Relaxed structures: P-3m1 Tm2O2S(0001) on Fd-3m Si(111)

1 cell of Tm2O2S(0001) on 1 of Si(111), with [1-210] along [10-1]; the film is strained by +3.6% and +3.6% in the plane and −2.9% along its normal. The learned potential PET-MAD placed the film on the substrate, for up to three pairs of terminations. DFT then relaxed up to 6 Å on each side of the interface, with the rest of the substrate held and the rest of the film rigid, and the same atoms of each slab alone.

The interface (1 H, 6 O, 3 S, 16 Si and 6 Tm atoms), relaxed in r2SCAN+rVV10:
32
Lattice="3.8403 0 0 -1.9202 3.3258 0 0 0 57.6" pbc="T T F"
H 0.012 0.006 7.008
Si 0.009 0.004 8.501
Si 1.928 1.111 9.258
Si 1.929 1.112 11.607
Si 0.01 2.22 12.386
Si 0 2.217 14.733
Si 0 0 15.517
Si 0 0 17.868
Si 1.92 1.109 18.652
Si 1.92 1.109 21.004
Si 0 2.217 21.788
Si 0 2.217 24.14
Si 0 0 24.924
Si 1.912 3.325 27.282
Si 1.91 1.108 28.038
Si 1.915 1.128 30.388
Si -0.006 2.235 31.032
O -0.045 2.231 32.764
Tm 1.884 1.117 33.363
S 3.806 0.011 35.059
Tm -0.036 2.231 36.882
O 1.888 1.121 37.388
O -0.033 2.23 39.054
Tm 1.887 1.121 39.577
S 3.807 0.013 41.365
Tm -0.033 2.23 43.151
O 1.887 1.121 43.675
O -0.033 2.23 45.341
Tm 1.887 1.117 45.919
S 3.805 0.011 47.774
Tm -0.033 2.228 49.64
O 1.887 1.12 50.208

The strained slab of P-3m1 Tm2O2S(0001) alone (6 O, 3 S and 6 Tm atoms), relaxed in r2SCAN+rVV10:
15
Lattice="3.8403 0 0 -1.9202 3.3258 0 0 0 32" pbc="T T F"
O -0.008 2.216 7.377
Tm 1.912 1.108 7.919
S 1.912 3.325 9.72
Tm -0.008 2.216 11.521
O 1.912 1.108 12.05
O -0.008 2.216 13.71
Tm 1.912 1.107 14.233
S 1.912 3.325 16.02
Tm -0.009 2.216 17.807
O 1.912 1.108 18.331
O -0.008 2.216 19.997
Tm 1.911 1.104 20.575
S 1.91 3.323 22.43
Tm -0.008 2.214 24.296
O 1.912 1.106 24.863
